Relaxed surfaces of Cr2SiBe3 (P4332)

Miller indices refer to the conventional cell with roughly a = 6.1 Å. A slab's termination, or an adsorbate's site, needn't be the most stable one. Unless it was free, the lattice is the bulk crystal's, which may come from another functional.

A (111) slab (72 Be, 48 Cr and 24 Si atoms), relaxed in r2SCAN with the first 48 atoms held:
144
Lattice="8.6966 0 0 0 15.1734 0 0 0 23.8143" pbc="T T F"
Cr 0.016 5.041 10.736
Cr 4.342 5.015 10.744
Cr 4.364 12.627 10.736
Cr 8.691 12.602 10.744
Cr 2.158 1.197 10.806
Cr 6.528 1.196 10.779
Cr 2.18 8.783 10.779
Cr 6.507 8.784 10.806
Be 4.31 0.009 11.205
Si 2.168 3.73 11.21
Be 6.635 3.73 11.21
Be 4.31 7.451 11.215
Be 8.658 7.596 11.205
Be 2.286 11.317 11.21
Si 6.517 11.317 11.21
Be 8.658 15.037 11.215
Cr 2.158 6.263 11.614
Cr 6.528 6.263 11.641
Cr 6.507 13.849 11.614
Cr 2.18 13.85 11.641
Cr 0.016 2.419 11.684
Cr 4.342 2.444 11.677
Cr 4.364 10.006 11.684
Cr 8.691 10.031 11.677
Be 6.561 2.419 12.938
Be 2.213 10.005 12.938
Be 7.56 0.496 12.96
Be 3.311 0.6 13.035
Be 5.435 0.581 12.952
Be 7.659 4.274 12.981
Si 5.435 4.371 12.957
Si 0.006 6.23 13.008
Be 4.236 6.23 13.008
Be 3.212 8.083 12.96
Be 1.087 8.168 12.952
Be 7.659 8.187 13.035
Be 3.311 11.861 12.981
Si 1.087 11.958 12.957
Si 4.354 13.817 13.008
Be 8.584 13.817 13.008
Si 1.087 0.503 13.06
Be 2.213 2.456 13.078
Be 1.087 4.293 13.064
Be 3.212 4.378 13.056
Si 5.435 8.09 13.06
Be 6.561 10.042 13.078
Be 5.435 11.88 13.064
Be 7.56 11.965 13.056
Cr 4.371 0.086 7.14
Cr 8.661 0.081 7.123
Cr 0.023 7.673 7.14
Cr 4.313 7.668 7.123
Cr 6.532 3.726 7.23
Cr 2.18 3.807 7.204
Cr 2.183 11.313 7.23
Cr 6.528 11.394 7.204
Si 6.517 6.314 7.409
Si 2.168 13.901 7.409
Be 0.003 2.54 7.51
Be 4.317 2.491 7.527
Be 2.211 6.31 7.495
Be 4.351 10.127 7.51
Be 8.665 10.078 7.527
Be 6.559 13.897 7.495
Cr 2.162 1.283 8.031
Cr 6.53 1.287 8.043
Cr 2.182 8.874 8.043
Cr 6.51 8.869 8.031
Cr 4.357 4.991 8.104
Cr 8.691 5.003 8.091
Cr 0.008 12.578 8.104
Cr 4.342 12.589 8.091
Be 2.211 5.017 9.346
Si 1.086 6.949 9.346
Be 6.559 12.604 9.346
Si 5.435 14.535 9.346
Si 0.01 1.232 9.411
Be 4.242 1.232 9.412
Be 3.218 3.077 9.365
Be 1.082 3.157 9.358
Be 7.662 3.175 9.435
Be 3.296 6.865 9.373
Be 5.458 6.875 9.436
Be 7.542 6.95 9.427
Si 4.358 8.819 9.411
Be 8.59 8.819 9.412
Be 5.43 10.744 9.358
Be 7.566 10.664 9.365
Be 3.313 10.761 9.435
Be 1.109 14.461 9.436
Be 3.193 14.537 9.427
Be 7.644 14.451 9.373
Si 5.425 3.088 9.462
Be 6.559 5.06 9.454
Si 1.077 10.675 9.462
Be 2.211 12.647 9.454
Cr 8.695 2.431 14.34
Cr 4.365 2.461 14.323
Cr 0.017 10.047 14.323
Cr 4.347 10.018 14.34
Cr 2.157 6.195 14.372
Cr 6.532 6.192 14.379
Cr 2.184 13.778 14.379
Cr 6.506 13.782 14.372
Be 2.254 1.15 14.817
Si 6.512 1.121 14.82
Be 8.686 4.904 14.825
Be 4.31 5.002 14.812
Si 2.164 8.708 14.82
Be 6.602 8.737 14.817
Be 4.338 12.491 14.825
Be 8.658 12.589 14.812
Cr 2.175 3.697 15.264
Cr 6.531 3.681 15.258
Cr 0.005 7.435 15.294
Cr 4.333 7.439 15.284
Cr 2.183 11.268 15.258
Cr 6.524 11.284 15.264
Cr 4.353 15.021 15.294
Cr 8.681 15.025 15.284
Be 3.315 1.74 16.51
Be 5.443 5.636 16.497
Be 7.562 5.575 16.504
Be 6.555 7.426 16.483
Be 7.663 9.327 16.51
Be 1.095 13.223 16.497
Be 3.213 13.162 16.504
Be 2.206 15.013 16.483
Be 5.394 1.748 16.582
Si 1.057 1.763 16.631
Be 7.604 1.808 16.58
Be 8.648 3.665 16.563
Be 3.283 5.636 16.561
Be 2.204 7.457 16.615
Be 1.046 9.335 16.582
Si 5.405 9.349 16.631
Be 3.256 9.395 16.58
Be 4.3 11.252 16.563
Be 7.632 13.223 16.561
Be 6.552 15.044 16.615
Si 4.368 3.67 16.68
Si 1.082 5.603 16.707
Si 0.02 11.256 16.68
Si 5.43 13.189 16.707

A (110) slab (48 Be, 32 Cr and 16 Si atoms), relaxed in r2SCAN:
96
Lattice="6.1598 0 0 0 8.6966 0 0 0 31.9953" pbc="T T F"
Si 2.429 8.65 7.178
Be 2.463 4.426 7.264
Si 0.713 3.273 8.081
Be 0.768 1.029 8.256
Cr 2.995 2.175 8.274
Cr 4.571 4.364 8.324
Be 0.776 5.469 8.276
Be 0.777 7.6 8.294
Cr 3.015 6.514 8.363
Cr 4.614 8.678 8.364
Be 5.347 2.152 9.248
Be 5.426 6.492 9.326
Be 2.247 0.019 9.434
Be 2.304 4.362 9.361
Cr 6.157 0.019 10.426
Cr 1.526 2.189 10.418
Be 3.849 3.254 10.407
Cr 0.019 4.327 10.42
Cr 1.53 6.501 10.44
Be 3.799 1.133 10.458
Be 3.913 5.384 10.47
Si 3.861 7.597 10.544
Be 2.316 0.113 11.569
Si 5.398 2.183 11.553
Si 2.312 4.337 11.584
Be 5.405 6.402 11.551
Si 0.768 7.609 12.61
Cr 4.624 0.006 12.705
Be 0.835 1.136 12.694
Cr 3.103 2.187 12.72
Cr 4.605 4.33 12.73
Be 0.704 5.384 12.697
Cr 3.081 6.514 12.708
Be 0.768 3.26 12.755
Be 2.368 0.037 13.736
Be 5.336 6.484 13.737
Be 5.447 2.134 13.826
Be 2.255 4.386 13.834
Be 3.852 7.608 14.821
Be 3.918 1.037 14.877
Cr 1.541 2.166 14.87
Cr 0.004 4.355 14.872
Be 3.789 5.484 14.879
Cr 1.524 6.539 14.85
Cr 0.022 8.68 14.85
Si 3.853 3.26 14.953
Be 5.394 2.063 15.996
Be 2.314 4.459 16
Si 5.394 6.529 15.998
Si 2.314 8.691 15.998
Si 0.773 3.263 17.043
Be 0.709 1.038 17.116
Cr 3.084 2.168 17.124
Cr 4.621 4.356 17.125
Be 0.838 5.485 17.119
Cr 3.102 6.539 17.145
Cr 4.604 8.68 17.145
Be 0.773 7.611 17.174
Be 5.335 2.136 18.161
Be 2.367 4.388 18.169
Be 2.256 0.038 18.259
Be 5.448 6.486 18.259
Be 3.848 3.263 19.241
Cr 0.002 0.008 19.288
Be 3.784 1.138 19.299
Cr 1.525 2.192 19.265
Cr 0.023 4.336 19.275
Be 3.915 5.386 19.302
Cr 1.545 6.516 19.29
Si 3.848 7.61 19.385
Be 2.325 0.121 20.445
Si 5.392 2.186 20.411
Si 2.318 4.34 20.443
Be 5.396 6.41 20.426
Be 0.834 1.139 21.526
Be 0.72 5.39 21.537
Si 0.781 7.623 21.452
Cr 4.61 0.021 21.555
Cr 3.1 2.195 21.575
Be 0.769 3.268 21.588
Cr 4.606 4.334 21.577
Cr 3.077 6.503 21.57
Be 5.384 2.161 22.634
Be 5.327 6.503 22.561
Be 2.346 0.031 22.669
Be 2.267 4.371 22.747
Cr 6.095 0.009 23.633
Cr 1.534 6.541 23.631
Be 3.857 1.054 23.719
Cr 1.492 2.159 23.671
Cr 6.075 4.348 23.722
Be 3.848 5.494 23.739
Be 3.857 7.619 23.701
Si 3.793 3.25 23.915
Be 5.543 2.097 24.731
Si 5.509 6.57 24.818

A (211) slab (72 Be, 48 Cr and 24 Si atoms, net moment 1.4 μB), relaxed in r2SCAN with the first 64 atoms held:
144
Lattice="8.6966 0 0 0 10.7889 0 0 0 29.418" pbc="T T F"
Be 3.212 5.689 11.432
Si 5.435 5.663 11.529
Be 1.087 5.772 11.453
Be 7.659 5.763 11.538
Cr 2.18 0.777 12.111
Cr 6.507 0.786 12.086
Be 8.658 2.039 12.105
Be 4.31 2.179 12.144
Cr 6.528 3.44 12.138
Be 2.213 7.509 12.052
Cr 2.158 3.432 12.164
Be 6.561 7.497 12.197
Be 3.311 9.244 12.711
Si 1.087 9.344 12.721
Be 5.435 9.234 12.796
Be 7.56 9.317 12.817
Si 4.354 0.291 13.389
Be 8.584 0.291 13.389
Cr 0.016 4.291 13.399
Cr 4.342 4.318 13.401
Si 2.168 5.685 13.389
Be 6.635 5.685 13.389
Cr 0.016 7.079 13.379
Cr 4.342 7.053 13.377
Be 5.435 2.136 13.982
Be 7.56 2.053 13.961
Si 1.087 2.027 14.057
Be 3.311 2.126 14.067
Be 6.561 3.873 14.581
Cr 2.158 7.938 14.614
Cr 6.528 7.93 14.64
Be 4.31 9.192 14.634
Be 2.213 3.861 14.726
Be 8.658 9.332 14.673
Cr 2.18 10.593 14.667
Cr 6.507 10.585 14.692
Be 7.659 5.608 15.24
Si 5.435 5.708 15.249
Be 1.087 5.598 15.325
Be 3.212 5.681 15.346
Cr 4.364 0.655 15.928
Cr 8.691 0.682 15.929
Be 2.286 2.049 15.918
Si 6.517 2.049 15.918
Cr 4.364 3.443 15.907
Cr 8.691 3.417 15.906
Si 0.006 7.444 15.918
Be 4.236 7.444 15.918
Be 3.212 9.206 16.489
Be 1.087 9.289 16.51
Si 5.435 9.18 16.586
Be 7.659 9.279 16.595
Be 2.213 0.237 17.109
Cr 6.507 4.302 17.143
Cr 2.18 4.294 17.168
Be 8.658 5.556 17.162
Be 4.31 5.696 17.202
Cr 2.158 6.949 17.221
Cr 6.528 6.957 17.196
Be 6.561 0.225 17.254
Be 3.311 1.972 17.769
Si 1.087 2.072 17.778
Be 5.435 1.962 17.854
Be 7.56 2.045 17.874
Be 6.471 3.971 7.228
Si 1.083 5.722 7.579
Be 3.265 5.675 7.696
Be 5.433 5.698 7.722
Be 7.568 5.74 7.743
Si 2.177 2.244 8.158
Be 6.567 2.177 8.258
Si 4.359 7.562 8.267
Cr 0.047 0.788 8.41
Cr 4.318 0.8 8.403
Cr 4.358 3.567 8.388
Cr 8.667 3.554 8.371
Be 8.647 7.502 8.394
Si 1.081 9.303 8.923
Be 7.621 9.297 8.957
Be 5.387 9.355 8.971
Be 3.337 9.331 9.069
Be 6.557 0.336 9.492
Be 2.204 0.347 9.643
Cr 2.157 4.436 9.568
Cr 6.529 4.445 9.58
Be 4.309 5.714 9.575
Be 8.689 5.798 9.598
Cr 2.17 7.093 9.57
Cr 6.522 7.09 9.583
Be 7.645 2.081 10.181
Si 5.449 2.173 10.198
Be 1.121 2.101 10.251
Be 3.192 2.172 10.265
Be 2.255 9.331 10.845
Si 0.006 3.922 10.879
Be 4.241 3.925 10.872
Cr 4.365 7.93 10.892
Cr 8.691 7.959 10.886
Si 6.515 9.335 10.852
Cr 4.356 10.689 10.85
Cr 8.69 10.68 10.856
Si 4.356 3.808 18.428
Be 8.585 3.812 18.424
Cr 0.013 7.822 18.444
Cr 4.339 7.834 18.441
Cr 0.013 10.599 18.446
Cr 4.344 10.572 18.431
Si 2.167 9.203 18.455
Be 6.632 9.196 18.455
Be 7.545 5.561 19.046
Si 1.089 5.56 19.104
Be 3.301 5.642 19.121
Be 5.453 5.634 19.065
Be 6.558 7.368 19.643
Cr 2.167 0.679 19.682
Cr 6.519 0.673 19.686
Be 4.333 1.91 19.726
Be 8.66 2.033 19.748
Cr 2.183 3.316 19.731
Cr 6.503 3.312 19.753
Be 2.211 7.373 19.774
Be 7.663 9.141 20.292
Si 5.416 9.232 20.302
Be 1.063 9.139 20.368
Be 3.227 9.212 20.404
Cr 0.019 4.172 20.933
Cr 4.367 6.965 20.922
Cr 8.683 6.953 20.93
Be 4.279 0.202 21.026
Cr 4.312 4.161 20.953
Be 2.224 5.562 21.04
Si 8.686 0.191 21.083
Si 6.518 5.489 21.131
Be 1.114 2.032 21.596
Be 3.191 1.978 21.571
Be 7.598 2.074 21.608
Si 5.449 2.01 21.733
Be 2.139 3.76 22.088
Cr 2.175 7.79 22.222
Cr 6.522 7.843 22.185
Be 8.683 9.023 22.283
Be 4.319 9.073 22.308
Cr 2.161 10.381 22.281
Cr 6.505 10.41 22.262

A (100) slab (48 Be, 32 Cr and 16 Si atoms), relaxed in r2SCAN with the first 32 atoms held:
96
Lattice="8.6966 0 0 0 8.8576 0 0 0 26.6158" pbc="T T F"
Be 7.659 0.013 11.053
Be 3.311 4.442 11.053
Cr 4.364 2.171 11.741
Cr 0.016 6.6 11.741
Cr 8.691 2.192 11.757
Cr 4.342 6.621 11.757
Be 2.213 1.153 12.472
Be 2.286 3.322 12.529
Si 6.517 3.322 12.529
Be 6.561 5.582 12.472
Si 2.168 7.75 12.529
Be 6.635 7.75 12.529
Be 6.561 1.061 12.585
Be 2.213 5.49 12.585
Cr 0.016 0.043 13.316
Cr 4.342 0.022 13.3
Cr 4.364 4.472 13.316
Cr 8.691 4.451 13.3
Be 3.311 2.201 14.004
Be 7.659 6.63 14.004
Be 5.435 2.145 14.069
Be 7.56 2.201 14.133
Si 1.087 2.278 14.069
Be 1.087 6.574 14.069
Be 3.212 6.63 14.133
Si 5.435 6.707 14.069
Cr 2.158 0.043 14.821
Cr 6.528 0.022 14.837
Cr 2.18 4.451 14.837
Cr 6.507 4.472 14.821
Be 4.31 1.061 15.552
Be 8.658 5.49 15.552
Cr 4.331 0.022 7.217
Cr 8.679 4.451 7.217
Si 1.103 2.232 7.796
Si 5.452 6.661 7.796
Be 3.259 2.146 7.853
Be 5.464 2.139 7.854
Be 7.529 2.276 7.948
Be 1.116 6.568 7.854
Be 7.607 6.575 7.853
Be 3.181 6.705 7.948
Cr 2.182 0.036 8.658
Cr 6.493 0.036 8.692
Cr 2.145 4.465 8.692
Cr 6.53 4.465 8.658
Be 4.312 1.086 9.413
Si 4.353 3.322 9.384
Be 8.66 5.514 9.413
Si 0.004 7.751 9.384
Be 8.675 1.167 9.48
Be 8.628 3.279 9.461
Be 4.327 5.596 9.48
Be 4.279 7.707 9.461
Cr 2.17 2.182 10.223
Cr 6.516 2.157 10.219
Cr 2.167 6.585 10.219
Cr 6.518 6.611 10.223
Be 3.21 0.005 10.92
Be 7.559 4.434 10.92
Be 1.073 0.07 10.981
Si 1.079 4.365 11.002
Be 5.421 4.499 10.981
Si 5.428 8.794 11.002
Si 4.351 3.339 15.591
Be 8.597 3.336 15.629
Si 0.002 7.768 15.591
Be 4.249 7.765 15.629
Be 8.662 1.153 15.66
Be 4.314 5.582 15.66
Cr 2.184 2.183 16.408
Cr 6.508 2.182 16.369
Cr 2.159 6.611 16.369
Cr 6.532 6.611 16.408
Be 1.113 0.028 17.132
Be 7.528 4.424 17.094
Be 5.461 4.457 17.132
Be 3.18 8.852 17.094
Be 7.633 0.011 17.196
Si 1.071 4.406 17.241
Be 3.285 4.44 17.196
Si 5.419 8.835 17.241
Cr 4.331 2.196 17.836
Cr 8.68 6.625 17.836
Cr 0.001 2.185 17.917
Cr 4.349 6.614 17.917
Be 6.584 1.119 18.722
Be 2.178 1.159 18.655
Be 2.291 3.266 18.722
Be 2.235 5.548 18.722
Be 6.527 5.588 18.655
Be 6.639 7.695 18.722
Si 6.491 3.287 18.818
Si 2.143 7.716 18.818
Cr 0.046 0.132 19.395
Cr 4.394 4.561 19.395

A (210) slab (96 Be, 64 Cr and 32 Si atoms), relaxed in r2SCAN with the first 76 atoms held:
192
Lattice="12.4132 0 0 0.2278 13.8557 0 0 0 25.9516" pbc="T T F"
Cr 1.657 10.36 10.822
Cr 7.863 10.36 10.822
Cr 4.607 3.358 10.859
Cr 10.814 3.358 10.859
Be 2.373 4.419 11.149
Be 8.58 4.419 11.149
Si 3.763 0.936 11.221
Si 9.969 0.936 11.221
Be 0.775 7.956 11.247
Be 6.981 7.956 11.247
Si 5.534 11.364 11.203
Si 11.741 11.364 11.203
Cr 6.249 5.502 11.553
Cr 12.455 5.502 11.553
Cr 3.206 12.388 11.556
Cr 9.412 12.388 11.556
Be 3.89 9.949 11.843
Be 10.097 9.949 11.843
Si 0.729 3.054 11.889
Si 6.936 3.054 11.889
Si 2.387 6.554 11.871
Si 8.594 6.554 11.871
Be 5.603 13.447 11.96
Be 11.809 13.447 11.96
Cr 1.446 0.613 12.24
Cr 7.653 0.613 12.24
Cr 4.703 7.561 12.23
Cr 10.91 7.561 12.23
Be 3.89 5.056 12.543
Be 10.097 5.056 12.543
Be 2.292 8.66 12.545
Be 8.498 8.66 12.545
Be 0.925 12.096 12.559
Be 7.132 12.096 12.559
Be 5.354 1.632 12.658
Be 11.56 1.632 12.658
Cr 3.058 2.716 12.918
Cr 9.265 2.716 12.918
Cr 6.222 9.616 12.95
Cr 12.428 9.616 12.95
Be 2.373 10.674 13.193
Be 8.58 10.674 13.193
Be 3.858 0.199 13.306
Be 10.065 0.199 13.306
Be 5.339 3.691 13.292
Be 11.545 3.691 13.292
Be 0.796 7.277 13.294
Be 7.002 7.277 13.294
Cr 1.543 4.801 13.581
Cr 7.749 4.801 13.581
Cr 4.721 11.655 13.618
Cr 10.927 11.655 13.618
Be 2.487 12.716 13.908
Be 8.694 12.716 13.908
Be 0.661 2.397 14.006
Be 6.867 2.397 14.006
Si 5.421 5.805 13.962
Si 11.627 5.805 13.962
Si 3.877 9.233 13.98
Si 10.083 9.233 13.98
Cr 3.092 6.829 14.315
Cr 9.298 6.829 14.315
Cr 6.362 13.799 14.312
Cr 12.569 13.799 14.312
Si 2.273 0.995 14.63
Si 8.48 0.995 14.63
Be 3.776 4.39 14.602
Be 9.983 4.39 14.602
Si 0.843 11.351 14.648
Si 7.05 11.351 14.648
Be 5.489 7.889 14.719
Be 11.696 7.889 14.719
Cr 4.589 2.002 14.988
Cr 10.796 2.002 14.988
Cr 1.56 8.91 14.999
Cr 7.767 8.91 14.999
Be 5.535 12.762 7.22
Be 11.742 12.762 7.22
Cr 3.322 13.783 7.427
Cr 9.528 13.783 7.427
Be 4.16 11.269 7.749
Be 10.367 11.269 7.749
Be 5.411 0.941 7.78
Be 11.617 0.941 7.78
Cr 1.539 2.041 8.111
Cr 7.746 2.041 8.111
Cr 4.705 8.868 8.198
Cr 10.912 8.868 8.198
Si 5.424 3.067 8.347
Si 11.631 3.067 8.347
Si 3.724 6.567 8.38
Si 9.931 6.567 8.38
Be 2.511 9.942 8.425
Be 8.718 9.942 8.425
Be 0.875 13.529 8.462
Be 7.081 13.529 8.462
Cr 3.138 4.124 8.83
Cr 9.345 4.124 8.83
Cr 6.343 11.069 8.822
Cr 12.55 11.069 8.822
Be 3.8 1.693 9.045
Be 10.007 1.693 9.045
Si 0.899 8.58 9.014
Si 7.105 8.58 9.014
Si 2.465 12.054 9.048
Si 8.672 12.054 9.048
Be 5.424 5.117 9.213
Be 11.631 5.117 9.213
Cr 4.827 13.133 9.466
Cr 11.034 13.133 9.466
Cr 1.544 6.171 9.579
Cr 7.751 6.171 9.579
Be 2.194 0.329 9.776
Be 8.4 0.329 9.776
Be 0.778 3.805 9.752
Be 6.984 3.805 9.752
Be 3.992 10.61 9.79
Be 10.198 10.61 9.79
Be 5.457 7.17 9.863
Be 11.663 7.17 9.863
Cr 6.091 1.312 10.221
Cr 12.297 1.312 10.221
Cr 3.187 8.271 10.178
Cr 9.394 8.271 10.178
Be 2.27 2.385 10.436
Be 8.477 2.385 10.436
Be 3.972 5.807 10.527
Be 10.178 5.807 10.527
Be 5.498 9.241 10.539
Be 11.705 9.241 10.539
Be 0.92 12.828 10.527
Be 7.127 12.828 10.527
Be 2.219 3.114 15.315
Be 8.425 3.114 15.315
Be 4.004 13.343 15.321
Be 10.211 13.343 15.321
Be 0.802 6.53 15.367
Be 7.008 6.53 15.367
Be 5.474 9.934 15.401
Be 11.681 9.934 15.401
Cr 6.11 4.072 15.716
Cr 12.316 4.072 15.716
Cr 3.162 10.987 15.686
Cr 9.369 10.987 15.686
Be 0.667 1.706 16.043
Be 6.874 1.706 16.043
Be 2.251 5.126 15.989
Be 8.458 5.126 15.989
Be 3.923 8.496 16.053
Be 10.13 8.496 16.053
Be 5.44 11.999 16.05
Be 11.647 11.999 16.05
Cr 4.568 6.134 16.282
Cr 10.774 6.134 16.282
Cr 1.669 13.105 16.342
Cr 7.876 13.105 16.342
Be 2.363 7.126 16.736
Be 8.569 7.126 16.736
Be 0.822 10.675 16.743
Be 7.028 10.675 16.743
Si 5.286 0.266 16.814
Si 11.492 0.266 16.814
Si 3.818 3.719 16.83
Si 10.024 3.719 16.83
Cr 6.303 8.238 17.018
Cr 12.51 8.238 17.018
Cr 2.953 1.265 17.073
Cr 9.16 1.265 17.073
Be 5.391 2.375 17.439
Be 11.598 2.375 17.439
Be 3.894 12.635 17.415
Be 10.1 12.635 17.415
Si 0.521 5.834 17.514
Si 6.728 5.834 17.514
Si 2.378 9.226 17.53
Si 8.585 9.226 17.53
Cr 1.378 3.395 17.69
Cr 7.584 3.395 17.69
Cr 4.711 10.261 17.7
Cr 10.918 10.261 17.7
Be 4.238 7.812 17.967
Be 10.445 7.812 17.967
Be 0.756 1.046 18.095
Be 6.962 1.046 18.095
Be 2.338 11.382 18.111
Be 8.544 11.382 18.111
Cr 6.231 12.275 18.446
Cr 12.438 12.275 18.446
Be 2.336 13.428 18.618
Be 8.542 13.428 18.618
Be 0.619 9.939 18.707
Be 6.826 9.939 18.707
